Relaxed structures from a DFT study of these cases:
- an O vacancy with added N near the interface of amorphous Al2O3 on amorphous InGa3Zn2O8
- an O vacancy near the interface of amorphous Al2O3 on amorphous InGa3Zn2O8

They can include metastable forms and reference structures, such as a clean host or a free molecule. Learned potentials proposed many of the starting structures, and made any amorphous part.

A periodic cell (Al52Ga30In10NO157Zn20, charge -1), relaxed in r2SCAN:
270
Lattice="11 0 0 0 11 0 0 0 25.3497" pbc="T T T"
O 7.869 9.384 0.212
Ga 8.339 3.926 0.259
O 0.25 9.907 0.275
In 2.529 3.86 0.498
Zn 7.583 0.335 0.741
Zn 3.597 0.578 0.669
N 5.469 7.316 0.937
Ga 9.566 9.069 0.941
Ga 5.519 5.342 0.976
Ga 3.55 7.853 1.037
O 5.829 3.121 1.201
O 8.982 5.456 1.183
O 1.54 7.767 1.17
In 0.034 6.193 1.272
O 8.932 2.804 1.623
O 3.736 5.14 1.57
O 3.338 9.893 1.629
O 2.966 2.157 1.659
Zn 10.874 2.839 1.723
O 0.332 0.952 1.772
Zn 1.398 9.731 1.915
O 6.256 0.296 2.176
O 8.957 10.526 2.154
O 0.766 4.422 2.341
O 9.873 7.774 2.325
Ga 6.016 2.044 2.612
O 6.099 5.419 2.841
Zn 8.289 6.363 2.807
O 3.805 7.822 2.945
Ga 5.607 7.241 3.13
Ga 10.257 0.341 3.178
Zn 8.614 3.674 3.28
O 7.288 7.954 3.271
Ga 2.802 1.949 3.45
Zn 4.407 4.56 3.382
Ga 3.819 9.741 3.474
In 7.249 9.976 3.509
O 0.346 9.797 3.607
O 4.61 2.543 3.833
O 0.945 6.693 3.891
O 2.757 0.223 3.957
O 7.246 2.405 3.955
Ga 10.691 8.033 3.973
Ga 1.234 4.789 4.088
O 10.006 1.833 4.27
O 8.818 5.207 4.33
O 5.372 9.844 4.441
Zn 2.788 7.096 4.492
O 1.73 2.874 4.577
O 3.076 5.142 4.69
O 8.658 10.664 4.941
O 5.109 7.234 5.102
Zn 1.564 10.323 5.132
Ga 8.325 1.51 5.22
O 2.899 8.906 5.172
Ga 5.54 2.511 5.493
O 6.032 4.235 5.718
O 10.063 7.985 5.668
Zn 10.762 2.849 5.845
O 0.549 4.661 5.85
Ga 4.623 8.825 5.99
O 6.67 1.176 6.13
In 7.89 4.981 6.233
Zn 4.924 5.779 6.265
O 8.827 2.83 6.508
In 2.499 3.841 6.498
Zn 10.794 6.306 6.604
O 4.078 2.404 6.682
In 9.151 9.575 6.713
O 0.527 10.301 6.698
O 4.547 10.441 7.013
O 7.114 9.186 7.229
O 1.002 2.425 7.445
Ga 6.318 10.826 7.353
O 9.252 5.727 7.528
O 1.394 7.04 7.46
O 6.351 6.063 7.636
O 3.727 5.09 7.684
Ga 0.884 8.727 7.749
Zn 1.551 0.554 7.764
O 4.228 8.065 7.828
O 8.893 0.252 8.112
Ga 4.473 1.924 8.405
In 8.049 2.217 8.462
O 10.152 8.804 8.47
O 6.145 1.157 8.704
Zn 2.958 6.685 8.668
Ga 3.884 9.793 8.695
In 6.199 7.838 8.775
O 3.181 0.758 8.91
Ga 5.457 4.849 8.862
O 2.029 9.585 8.861
O 7.139 4.004 9.053
Ga 0.386 2.732 9.192
Zn 8.785 5.121 9.276
O 9.668 3.219 9.538
O 4.52 3.303 9.621
O 5.492 9.693 9.68
O 0.256 0.893 9.762
O 1.626 3.954 9.817
Ga 9.599 10.954 9.822
O 4.861 6.288 9.946
Ga 9.529 7.897 9.92
O 7.797 7.338 9.996
Zn 1.921 0.058 10.359
O 10.064 6.223 10.422
Zn 6.309 0.244 10.559
O 8.212 1.014 10.59
O 2.12 6.928 10.61
Ga 3.114 3.342 10.789
O 9.814 9.475 10.993
In 0.773 5.39 11.186
O 2.998 9.806 11.305
O 2.475 1.759 11.511
In 9.168 2.606 11.666
Zn 7.866 6.312 11.727
Ga 4.448 6.362 11.741
Ga 2.206 8.29 11.879
O 3.544 4.668 12.026
O 5.324 1.034 12.055
O 0.012 3.534 12.066
O 8.201 4.456 12.135
O 6.091 6.891 12.409
Zn 3.676 0.179 12.501
O 10.294 1.06 12.813
Ga 1.07 1.562 12.758
Ga 9.865 9.113 12.844
O 3.51 7.475 12.963
O 8.52 7.835 12.98
O 0.647 8.344 12.994
O 0.681 5.655 13.297
Ga 6.193 1.867 13.4
O 1.97 0.065 13.481
Ga 6.752 8.237 13.526
O 8.037 2.116 13.626
O 5.991 3.677 13.681
Al 0.164 4.071 13.835
Zn 4.106 4.131 13.755
Al 7.834 4.093 13.824
O 6.586 10.033 13.772
O 1.378 2.791 14.037
Al 0.73 7.079 14.272
O 9.722 10.027 14.438
Ga 9.459 0.948 14.572
O 9.546 4.036 14.586
O 7.51 5.611 14.787
Al 3.768 7.513 14.796
O 4.217 5.711 15.004
O 5.533 1.362 15.115
O 5.784 7.619 15.085
O 3.404 9.314 15.085
Al 2.037 10.486 15.118
O 2.12 6.834 15.274
O 10.363 7.294 15.332
Al 6.498 10.845 15.306
O 3.323 3.441 15.51
Al 5.891 5.794 15.614
Al 8.8 6.502 15.71
Al 1.514 2.52 15.809
Al 2.556 5.147 15.849
O 8.089 0.378 15.909
O 10.572 1.917 15.88
O 0.851 4.309 15.864
Al 9.982 9.008 15.946
O 2.337 0.96 16.037
O 0.717 9.672 16.027
O 8.297 8.22 16.085
Al 4.831 2.707 16.157
Al 9.866 3.585 16.372
O 5.859 4.135 16.478
O 5.777 9.811 16.512
Al 6.625 8.219 16.733
Al 4.109 9.368 16.731
O 8.163 2.888 16.949
O 9.049 5.201 16.924
O 4.115 7.657 17.021
O 6.735 6.38 17.174
Al 7.38 4.438 17.36
Al 8.047 1.225 17.468
O 2.653 5.311 17.598
O 2.964 10.212 17.647
O 4.396 1.963 17.657
O 1.636 2.587 17.761
Al 1.212 9.644 17.759
Al 2.771 1.043 17.906
Al 2.938 6.984 18.141
O 10.269 9.139 18.09
O 10.413 3.492 18.191
O 1.48 7.975 18.22
O 6.622 0.633 18.326
Al 1.282 4.352 18.348
O 9.451 0.838 18.476
Al 0.015 1.824 18.524
O 6.928 8.549 18.461
O 0.987 0.235 18.57
O 0.211 5.75 18.587
Al 7.333 6.845 18.93
Al 10.838 7.456 18.946
Al 9.553 5.077 18.958
O 7.605 4.794 19.083
O 9.081 6.887 19.077
Al 5.224 1.579 19.211
Al 9.54 10.268 19.335
Al 6.46 10.076 19.381
O 4.801 9.37 19.634
O 3.479 0.961 19.662
O 3.535 6.801 19.77
O 6.048 2.929 20.139
O 1.963 4.258 20.079
O 6.035 6.445 20.077
O 0.56 1.923 20.24
O 8.047 10.098 20.218
Al 1.073 0.173 20.47
Al 6.225 4.715 20.544
O 5.792 0.478 20.614
Al 4.983 7.843 20.618
O 2.187 9.76 20.581
O 9.868 4.724 20.684
O 0.268 7.521 20.666
Al 3.865 10.494 20.665
Al 3.015 5.511 20.834
O 10.525 10.345 20.761
Al 1.373 3.05 21.265
O 4.444 4.621 21.408
Al 6.65 1.826 21.498
Al 0.107 5.863 21.546
Al 1.804 8.174 21.535
O 6.337 8.59 21.575
O 1.866 6.267 21.934
O 3.675 8.198 21.867
Al 7.686 9.58 21.884
O 8.329 2.374 21.983
O 7.257 4.909 22.052
Al 8.954 4.25 22.175
O 1.091 0.425 22.262
O 2.758 2.467 22.27
O 0.472 3.99 22.421
O 3.991 10.943 22.469
Al 10.697 10.195 22.584
Al 4.201 3.414 22.69
O 9.166 9.067 22.716
O 7.179 0.124 22.817
O 9.827 6.068 22.762
O 5.69 2.47 22.852
Al 2.56 0.831 23.049
O 0.872 8.847 23.018
Al 8.52 1.368 23.461
Al 6.631 5.784 23.48
O 5.053 6.405 23.477
Al 4.275 7.936 23.479
Al 5.456 10.822 23.511
Al 9.286 7.493 23.579
O 10.021 0.485 23.857
O 9.314 3.803 23.971
Al 0.089 3.965 24.111
O 7.619 7.133 24.089
O 5.466 9.162 24.113
O 4.096 3.518 24.446
O 2.928 8.157 24.583
O 2.134 0.538 24.698
Al 5.747 2.597 24.798
Al 1.111 8.416 24.773
O 5.139 0.865 24.884
O 7.576 1.897 24.86
O 6.677 4.6 24.856
O 1.006 5.148 25.029
O 10.339 7.701 24.992
O 0.529 2.583 25.113
Al 6.603 8.224 25.135
Al 0.427 0.75 25.242

A periodic cell (Al52Ga30In10NO157Zn20, charge +2, net moment 1 μB), relaxed in r2SCAN:
270
Lattice="11 0 0 0 11 0 0 0 25.3497" pbc="T T T"
Ga 8.355 3.86 0.217
O 7.837 9.435 0.163
Ga 2.654 6.483 0.263
O 0.306 9.895 0.323
In 2.592 3.51 0.446
Zn 7.386 0.329 0.717
Zn 3.686 0.387 0.705
N 5.903 7.15 0.904
Ga 9.54 9.134 0.893
Ga 5.572 5.17 1.12
O 3.658 5.265 1.128
O 1.39 7.58 1.09
O 5.773 3.184 1.249
O 8.829 5.464 1.164
In 10.79 6.179 1.234
O 8.954 2.815 1.621
O 0.305 1.03 1.735
O 3.088 2.011 1.738
Zn 10.875 2.888 1.718
O 5.32 7.911 1.852
Zn 1.445 9.423 1.942
O 3.267 9.903 1.87
O 8.932 10.547 2.127
O 6.185 0.319 2.283
O 0.698 4.508 2.278
O 9.816 7.829 2.268
Ga 5.954 2.091 2.684
Zn 8.259 6.272 2.858
O 5.925 5.488 2.986
Ga 10.261 0.372 3.128
Zn 8.695 3.527 3.353
Ga 2.802 1.98 3.524
In 7.307 9.912 3.455
Ga 5.751 7.305 3.642
O 7.489 7.85 3.615
O 0.346 9.816 3.568
Ga 3.84 9.945 3.57
O 4.582 2.594 3.918
O 0.857 6.747 3.924
Ga 10.581 8.074 3.943
O 7.206 2.413 3.996
Ga 1.156 4.823 4.041
Zn 4.642 4.644 4.085
O 2.929 0.361 4.315
O 9.909 1.824 4.271
O 5.408 9.382 4.285
O 8.732 5.107 4.359
O 1.626 2.924 4.494
O 2.932 5.199 4.768
O 2.936 8.829 4.948
O 8.616 10.617 4.947
Zn 1.557 10.28 5.105
Ga 8.211 1.424 5.244
Zn 2.297 7.028 5.268
O 4.982 7.053 5.294
Ga 5.432 2.396 5.607
O 9.947 7.987 5.624
O 5.865 4.201 5.732
O 0.388 4.66 5.782
Zn 10.608 2.86 5.865
Ga 4.561 8.729 6.046
O 6.525 0.995 6.064
In 7.792 4.885 6.249
O 8.667 2.756 6.544
In 2.314 3.819 6.506
Zn 10.621 6.314 6.522
Zn 4.773 5.691 6.625
O 3.955 2.421 6.733
In 9.01 9.499 6.724
O 0.509 10.301 6.655
O 4.443 10.36 6.952
O 1.407 7.132 7.083
O 6.969 9.086 7.172
O 0.89 2.418 7.425
O 9.165 5.654 7.517
Ga 6.204 10.744 7.465
Zn 1.478 0.555 7.749
O 3.365 5.098 7.737
Ga 0.816 8.739 7.688
O 6.304 5.901 7.785
O 4.165 7.988 7.87
O 8.797 0.142 8.153
Ga 4.383 1.951 8.448
O 10.105 8.642 8.373
In 8.044 2.161 8.552
O 6.082 1.215 8.665
Ga 3.794 9.766 8.697
Zn 2.838 6.662 8.753
In 6.161 7.795 8.82
O 3.124 0.713 8.876
O 1.958 9.5 8.862
Ga 0.399 2.71 9.224
Ga 5.626 4.793 9.199
O 7.23 3.937 9.316
Zn 8.859 5.07 9.315
O 5.514 9.778 9.509
O 9.687 3.177 9.552
O 0.247 0.851 9.708
O 4.497 3.325 9.657
O 1.611 3.952 9.832
Ga 9.511 7.898 9.927
Ga 9.573 10.958 9.86
O 4.883 6.276 10.039
O 7.772 7.379 10.022
Zn 1.892 0.038 10.37
O 10.056 6.221 10.403
O 2.027 6.947 10.549
Zn 6.274 0.28 10.56
O 8.187 1.03 10.588
Ga 3.081 3.368 10.838
O 9.852 9.47 10.962
In 0.741 5.383 11.217
O 3.049 9.79 11.231
O 2.455 1.749 11.476
In 9.166 2.625 11.7
Zn 7.904 6.339 11.765
Ga 4.501 6.356 11.847
Ga 2.214 8.294 11.841
O 5.314 1.048 12.049
O 0.021 3.533 12.087
O 3.546 4.683 12.057
O 8.234 4.488 12.153
O 6.135 6.919 12.449
Zn 3.679 0.166 12.49
O 10.296 1.044 12.783
Ga 1.069 1.563 12.756
Ga 9.904 9.141 12.842
O 3.503 7.494 12.948
O 8.555 7.872 12.967
O 0.671 8.353 12.965
O 0.697 5.667 13.3
O 1.975 0.046 13.442
Ga 6.204 1.879 13.395
O 8.051 2.128 13.619
O 6.008 3.694 13.649
Ga 6.8 8.275 13.555
Zn 4.121 4.114 13.779
Al 7.85 4.112 13.836
O 6.609 10.07 13.766
Al 0.196 4.082 13.872
O 1.413 2.786 14.026
Al 0.753 7.1 14.265
O 9.753 10.045 14.437
Ga 9.475 0.957 14.572
O 9.561 4.047 14.592
O 7.531 5.629 14.796
Al 3.782 7.537 14.802
O 4.238 5.733 14.983
O 5.551 1.388 15.111
O 5.806 7.646 15.088
O 3.431 9.342 15.064
Al 2.053 10.498 15.095
O 2.139 6.858 15.269
O 10.388 7.313 15.324
Al 6.519 10.874 15.305
O 3.342 3.457 15.516
Al 5.907 5.819 15.612
Al 8.83 6.517 15.708
Al 1.548 2.529 15.801
O 0.874 4.324 15.828
Al 2.575 5.17 15.837
O 8.111 0.4 15.905
O 10.595 1.93 15.873
Al 10.007 9.023 15.946
O 2.365 0.965 16.021
O 0.749 9.678 16.018
O 8.317 8.236 16.073
Al 4.854 2.727 16.161
Al 9.882 3.599 16.37
O 5.879 4.158 16.469
O 5.803 9.841 16.517
Al 6.646 8.24 16.721
Al 4.133 9.398 16.707
O 8.185 2.918 16.945
O 9.081 5.226 16.934
O 4.132 7.684 16.996
O 6.752 6.399 17.18
Al 7.399 4.469 17.351
Al 8.077 1.257 17.455
O 2.671 5.334 17.585
O 4.418 1.987 17.661
O 1.664 2.601 17.745
Al 1.248 9.66 17.745
O 3.004 10.228 17.659
Al 2.801 1.058 17.895
Al 2.97 7.005 18.128
O 10.291 9.153 18.076
O 10.446 3.512 18.18
O 1.511 7.995 18.23
O 6.646 0.681 18.321
Al 1.323 4.362 18.346
O 6.954 8.576 18.447
O 9.47 0.856 18.47
Al 0.04 1.838 18.502
O 1.017 0.248 18.562
O 0.257 5.758 18.645
Al 9.583 5.087 18.945
Al 7.369 6.877 18.913
Al 10.863 7.479 18.932
O 7.623 4.813 19.084
O 9.114 6.899 19.074
Al 5.246 1.617 19.212
Al 6.489 10.123 19.317
Al 9.556 10.28 19.314
O 3.512 0.99 19.669
O 3.605 6.814 19.749
O 4.861 9.402 19.668
O 2.048 4.258 20.063
O 6.112 6.499 20.119
O 0.59 1.944 20.223
O 6.063 2.972 20.156
O 8.052 10.092 20.201
Al 1.1 0.2 20.453
Al 6.3 4.754 20.526
O 5.839 0.516 20.625
Al 5.024 7.874 20.623
O 2.225 9.795 20.603
O 9.887 4.72 20.681
O 0.274 7.568 20.661
O 10.54 10.388 20.741
Al 3.903 10.532 20.663
Al 3.069 5.533 20.815
Al 1.431 3.058 21.23
Al 6.698 1.867 21.476
O 4.502 4.686 21.475
Al 0.147 5.878 21.47
Al 1.819 8.196 21.504
O 6.31 8.604 21.722
O 1.891 6.292 21.887
O 3.694 8.182 21.864
Al 7.686 9.6 21.857
O 8.371 2.377 22.033
O 7.294 4.902 22.071
O 2.799 2.453 22.242
Al 9.006 4.253 22.184
O 1.094 0.462 22.268
O 0.561 4.016 22.395
Al 10.702 10.245 22.544
O 4.015 10.947 22.491
Al 4.248 3.373 22.639
O 9.18 9.104 22.677
O 9.928 6.064 22.756
O 7.217 0.1 22.872
O 5.729 2.429 22.856
Al 2.575 0.835 23.042
O 0.861 8.904 22.987
Al 8.534 1.333 23.486
Al 6.628 5.745 23.493
Al 9.312 7.507 23.461
Al 4.259 7.956 23.476
Al 5.482 10.831 23.51
O 5.084 6.463 23.728
O 10.062 0.499 23.913
O 9.43 3.865 24.008
O 7.663 7.114 23.977
Al 0.208 4.063 24.07
O 5.361 9.186 24.211
O 4.126 3.426 24.406
O 2.768 7.879 24.447
O 2.203 0.561 24.725
Al 0.996 8.458 24.704
Al 5.79 2.615 24.775
O 6.683 4.524 24.835
O 7.606 1.943 24.882
O 10.27 7.741 24.939
Al 6.683 8.248 24.933
O 5.25 0.836 24.959
O 1.218 5.24 25.016
O 0.675 2.67 25.097
Al 0.475 0.753 25.258

A periodic cell (Al52Ga30In10NO157Zn20, charge +3, net moment 2 μB), relaxed in r2SCAN:
270
Lattice="11 0 0 0 11 0 0 0 25.3497" pbc="T T T"
O 7.894 9.485 0.144
Ga 8.372 3.863 0.225
Ga 2.67 6.478 0.194
O 0.329 9.902 0.333
In 2.555 3.487 0.423
Zn 3.665 0.384 0.702
Zn 7.539 0.387 0.773
Ga 9.576 9.132 0.897
N 5.834 7.43 0.955
Ga 5.505 4.952 1.093
O 3.667 5.26 1.077
O 1.432 7.576 1.073
O 5.758 3.074 1.24
O 8.896 5.447 1.161
In 10.844 6.186 1.246
O 8.925 2.789 1.627
O 0.309 1.044 1.738
O 3.086 2.015 1.735
Zn 10.852 2.896 1.722
O 5.003 7.841 1.78
Zn 1.464 9.406 1.947
O 3.279 9.918 1.896
O 8.966 10.556 2.139
O 6.218 0.274 2.253
O 0.738 4.491 2.258
O 9.85 7.832 2.269
Ga 5.95 2.02 2.704
Zn 8.306 6.273 2.826
O 5.859 5.552 2.856
Ga 10.296 0.379 3.147
Zn 8.689 3.508 3.37
O 7.436 7.876 3.37
Ga 2.804 1.972 3.521
In 7.334 9.941 3.478
O 0.376 9.819 3.581
Ga 3.832 9.941 3.606
Ga 5.755 7.333 3.685
O 4.591 2.582 3.908
O 0.872 6.744 3.899
O 7.21 2.373 3.989
Ga 1.179 4.814 4.029
Ga 10.606 8.078 3.951
Zn 4.668 4.641 4.064
O 5.42 9.324 4.247
O 2.941 0.364 4.343
O 9.912 1.831 4.282
O 8.665 5.112 4.341
O 1.639 2.921 4.492
O 2.953 5.203 4.743
O 2.958 8.809 4.965
O 8.641 10.611 4.959
Zn 1.575 10.276 5.141
Ga 8.215 1.413 5.266
Zn 2.287 7.01 5.277
O 5.041 7.027 5.327
Ga 5.436 2.386 5.608
O 9.879 7.951 5.588
O 5.869 4.202 5.68
O 0.381 4.661 5.754
Zn 10.591 2.871 5.891
O 6.518 0.968 6.051
Ga 4.567 8.698 6.087
In 7.783 4.887 6.267
In 2.302 3.8 6.496
Zn 10.613 6.312 6.522
O 8.651 2.754 6.551
Zn 4.764 5.64 6.64
O 3.969 2.436 6.734
In 9.021 9.485 6.741
O 0.486 10.274 6.658
O 4.448 10.345 6.947
O 1.39 7.13 7.059
O 6.965 9.068 7.15
O 0.883 2.412 7.425
O 9.175 5.625 7.521
Ga 6.208 10.729 7.486
O 3.321 5.104 7.713
Ga 0.821 8.721 7.708
Zn 1.437 0.534 7.783
O 6.299 5.87 7.788
O 4.164 7.978 7.889
O 8.795 0.127 8.161
O 10.104 8.602 8.368
Ga 4.385 1.954 8.451
In 8.052 2.157 8.571
O 6.088 1.225 8.656
Ga 3.794 9.775 8.707
Zn 2.86 6.638 8.787
In 6.166 7.783 8.822
O 3.129 0.713 8.87
O 1.956 9.514 8.858
Ga 0.409 2.715 9.233
Ga 5.654 4.785 9.239
O 7.251 3.934 9.345
Zn 8.877 5.068 9.333
O 5.539 9.791 9.479
O 9.697 3.172 9.556
O 0.258 0.846 9.696
O 4.497 3.334 9.652
O 1.619 3.959 9.832
Ga 9.512 7.894 9.941
Ga 9.577 10.962 9.872
O 4.878 6.272 10.039
O 7.775 7.358 10.013
Zn 1.911 0.057 10.388
O 10.066 6.221 10.413
Zn 6.278 0.286 10.565
O 8.19 1.033 10.591
O 2.03 6.954 10.552
Ga 3.086 3.371 10.843
O 9.856 9.469 10.959
In 0.75 5.385 11.228
O 3.071 9.787 11.217
O 2.456 1.754 11.476
In 9.17 2.63 11.71
Zn 7.908 6.339 11.779
Ga 2.219 8.303 11.845
Ga 4.502 6.359 11.857
O 5.314 1.051 12.046
O 0.028 3.534 12.09
O 3.548 4.687 12.059
O 8.238 4.491 12.157
O 6.136 6.928 12.442
Zn 3.692 0.155 12.503
O 10.299 1.042 12.78
Ga 1.07 1.565 12.76
Ga 9.908 9.145 12.845
O 3.503 7.499 12.952
O 8.553 7.881 12.96
O 0.674 8.357 12.964
O 0.702 5.668 13.307
O 1.978 0.042 13.433
Ga 6.204 1.883 13.396
O 8.052 2.129 13.62
O 6.008 3.698 13.645
Ga 6.799 8.282 13.555
Zn 4.12 4.114 13.783
Al 7.85 4.114 13.84
O 6.601 10.076 13.764
Al 0.198 4.085 13.879
O 1.412 2.785 14.029
Al 0.754 7.104 14.268
O 9.752 10.049 14.439
Ga 9.474 0.959 14.575
O 9.561 4.048 14.594
O 7.53 5.631 14.797
Al 3.781 7.539 14.807
O 4.236 5.735 14.982
O 5.547 1.392 15.109
O 5.805 7.648 15.085
O 3.429 9.346 15.061
Al 2.049 10.498 15.09
O 2.138 6.861 15.274
O 10.386 7.315 15.323
Al 6.515 10.879 15.304
O 3.338 3.458 15.518
Al 5.905 5.819 15.611
Al 8.829 6.519 15.709
Al 1.546 2.529 15.803
O 0.87 4.325 15.829
Al 2.572 5.171 15.837
O 8.107 0.403 15.904
O 10.593 1.93 15.878
Al 10.005 9.024 15.947
O 2.362 0.962 16.02
O 0.749 9.676 16.017
O 8.314 8.237 16.072
Al 4.85 2.729 16.162
Al 9.882 3.602 16.371
O 5.877 4.158 16.469
O 5.801 9.846 16.519
Al 6.641 8.241 16.714
Al 4.129 9.404 16.704
O 8.185 2.924 16.946
O 9.081 5.23 16.94
O 4.129 7.689 16.993
O 6.747 6.398 17.181
Al 7.394 4.472 17.352
Al 8.075 1.264 17.451
O 2.665 5.335 17.586
O 4.412 1.99 17.663
O 1.661 2.599 17.745
Al 1.248 9.658 17.743
O 3.005 10.228 17.668
Al 2.796 1.059 17.892
Al 2.969 7.005 18.124
O 10.288 9.154 18.074
O 10.446 3.516 18.184
O 1.509 7.994 18.237
O 6.641 0.695 18.32
Al 1.325 4.36 18.352
O 6.946 8.577 18.442
O 9.463 0.858 18.472
Al 0.035 1.838 18.497
O 1.011 0.246 18.562
O 0.263 5.755 18.681
Al 9.578 5.088 18.942
Al 7.368 6.88 18.906
Al 10.859 7.483 18.933
O 7.615 4.816 19.09
O 9.112 6.902 19.067
Al 5.237 1.628 19.212
Al 6.486 10.132 19.294
Al 9.549 10.279 19.307
O 3.505 0.995 19.672
O 3.616 6.809 19.742
O 4.871 9.405 19.682
O 2.065 4.248 20.065
O 6.125 6.51 20.134
O 0.587 1.945 20.22
O 6.045 2.989 20.169
O 8.041 10.078 20.192
Al 1.089 0.201 20.447
Al 6.302 4.769 20.538
O 5.841 0.526 20.625
Al 5.024 7.872 20.62
O 2.215 9.792 20.601
Al 3.887 10.531 20.649
O 9.857 4.734 20.687
O 0.254 7.581 20.667
O 10.525 10.394 20.742
Al 3.068 5.535 20.813
Al 1.433 3.054 21.227
Al 6.695 1.876 21.464
O 4.503 4.713 21.509
Al 0.133 5.883 21.453
Al 1.809 8.194 21.497
O 6.3 8.589 21.772
Al 7.682 9.594 21.845
O 1.879 6.292 21.876
O 3.691 8.166 21.855
O 8.362 2.385 22.029
O 7.277 4.91 22.116
Al 8.993 4.251 22.184
O 1.085 0.465 22.266
O 2.798 2.462 22.261
O 0.543 4.006 22.382
Al 10.696 10.247 22.538
O 3.999 10.939 22.475
Al 4.25 3.38 22.646
O 9.172 9.1 22.679
O 9.943 6.058 22.776
O 7.22 0.097 22.865
O 5.724 2.414 22.861
Al 2.568 0.836 23.035
O 0.856 8.909 22.985
Al 8.528 1.33 23.472
Al 6.629 5.773 23.532
Al 9.339 7.511 23.468
Al 4.276 7.984 23.46
Al 5.476 10.85 23.473
O 5.098 6.505 23.818
O 10.054 0.5 23.921
O 9.41 3.867 24.007
O 7.685 7.127 24.026
Al 0.19 4.082 24.052
O 5.365 9.217 24.205
O 4.148 3.435 24.424
O 2.784 7.911 24.429
O 2.193 0.589 24.723
Al 1.013 8.474 24.697
Al 5.765 2.524 24.764
O 5.202 0.812 24.934
O 7.594 1.948 24.87
O 6.679 4.596 24.931
O 10.294 7.749 24.946
Al 6.74 8.35 24.862
O 1.239 5.237 24.991
O 0.64 2.685 25.093
Al 0.467 0.763 25.256
